Relaxed surfaces of Mn4FeSi3 (P-31m)

Miller indices refer to the conventional cell with roughly a = 6.9 Å, c = 4.8 Å. A slab's termination, or an adsorbate's site, needn't be the most stable one. Unless it was free, the lattice is the bulk crystal's, which may come from another functional.

A (0001) slab with O added as an adsorbate (4 Fe, 16 Mn, 1 O and 12 Si atoms, net moment 48.6 μB), relaxed in RPBE with the first 17 atoms held:
33
Lattice="6.9608 0 0 -3.4804 6.0282 0 0 0 23.8765" pbc="T T F"
Fe 3.48 2.009 6.039
Si -1.356 2.384 7.009
Si 2.094 3.662 7.009
Si -0.738 6.01 7.009
Mn 5.202 0.014 7.276
Mn 0.892 1.516 7.276
Mn 4.347 4.498 7.276
Mn 0 4.019 8.127
Mn 3.48 2.009 8.337
Mn -0.839 1.46 9.485
Si 1.392 2.424 9.535
Si -2.077 3.61 9.535
Mn 2.635 4.572 9.485
Mn -1.796 6.024 9.485
Si 0.685 6.022 9.535
Fe 0 4.019 10.617
Fe 3.48 2.009 10.759
Si 2.782 0.013 11.891
Mn 0.843 1.471 11.868
Si 5.559 2.403 11.891
Si 2.1 3.612 11.891
Mn -2.628 4.563 11.868
Mn 1.785 6.023 11.868
Mn 0 4.019 12.999
Mn 3.48 2.009 13.223
Si 4.098 0.005 14.233
Mn -0.789 1.431 14.203
Si 1.435 2.476 14.233
Si 4.907 3.547 14.233
Mn 2.636 4.63 14.203
Mn -1.847 5.996 14.203
O 0 0 15.209
Fe 0 4.019 15.303

A (0001) slab (4 Fe, 16 Mn and 12 Si atoms, net moment 49.9 μB), relaxed in RPBE with the first 17 atoms held:
32
Lattice="6.9608 0 0 -3.4804 6.0282 0 0 0 23.8765" pbc="T T F"
Fe 3.48 2.009 6.039
Si -1.356 2.384 7.009
Si 2.094 3.662 7.009
Si -0.738 6.01 7.009
Mn 5.202 0.014 7.276
Mn 0.892 1.516 7.276
Mn 4.347 4.498 7.276
Mn 0 4.019 8.127
Mn 3.48 2.009 8.337
Mn -0.839 1.46 9.485
Si 1.392 2.424 9.535
Si -2.077 3.61 9.535
Mn 2.635 4.572 9.485
Mn -1.796 6.024 9.485
Si 0.685 6.022 9.535
Fe 0 4.019 10.617
Fe 3.48 2.009 10.759
Si 2.795 0.007 11.844
Si 5.557 2.418 11.844
Si 2.089 3.604 11.844
Mn 5.275 0.005 11.891
Mn 0.847 1.457 11.891
Mn 4.319 4.566 11.891
Mn 0 4.019 13.037
Mn 3.48 2.009 13.248
Mn -0.865 1.533 14.103
Mn 2.586 4.512 14.103
Mn -1.72 6.011 14.103
Si 4.219 0.019 14.363
Si 1.387 2.365 14.363
Si 4.834 3.644 14.363
Fe 0 4.019 15.332
